Relaxed surfaces of WLi3SeAs3Cs2 (Pc)

Miller indices refer to the conventional cell with roughly a = 6.2 Å, b = 6.2 Å, c = 14.6 Å, beta = 90.3°. A slab's termination, or an adsorbate's site, needn't be the most stable one. Unless it was free, the lattice is the bulk crystal's, which may come from another functional.

A (001) slab (6 As, 4 Cs, 6 Li, 2 Se and 2 W atoms), relaxed in r2SCAN with the first 6 atoms held:
20
Lattice="6.119 0 0 0 6.1187 0 0 0 31.1289" pbc="T T F"
As 4.766 1.394 13.218
Se 1.446 4.714 13.282
Cs 1.64 1.562 15.562
Cs 4.603 4.524 15.567
As 4.829 1.365 17.878
As 1.443 4.751 17.879
Cs 4.46 1.7 8.613
As 1.403 1.361 10.499
As 4.799 4.757 10.499
W 0.025 0.016 11.86
Li 0.082 3.059 11.921
Li 3.048 3.112 11.875
Li 3.101 6.079 11.921
Li 3.155 3.008 19.223
W 0.047 6.101 19.242
Li 3.14 0.051 19.287
Li 0.095 3.053 19.285
As 4.797 4.729 20.596
Se 1.484 1.404 20.658
Cs 1.754 4.456 22.452

A (001) slab (6 As, 4 Cs, 6 Li, 2 Se and 2 W atoms), relaxed in r2SCAN with the first 8 atoms held:
20
Lattice="6.119 0 0 0 6.1187 0 0 0 28.8537" pbc="T T F"
W 0.018 0.024 11.869
Li 0.077 3.06 11.921
Li 3.084 3.077 11.877
Li 3.1 6.083 11.921
As 4.766 1.394 13.223
Se 1.446 4.714 13.287
Cs 1.64 1.562 15.567
Cs 4.603 4.524 15.572
Cs 4.533 1.628 8.532
Cs 1.631 4.53 8.489
As 1.419 1.385 10.481
As 4.775 4.742 10.481
As 4.78 1.377 17.715
As 1.452 4.709 17.725
Li 3.093 0.016 19.149
Li 0.08 3.023 19.147
W 0.054 6.102 19.069
Li 3.101 3.032 19.376
As 4.828 4.76 20.416
Se 1.421 1.355 20.481
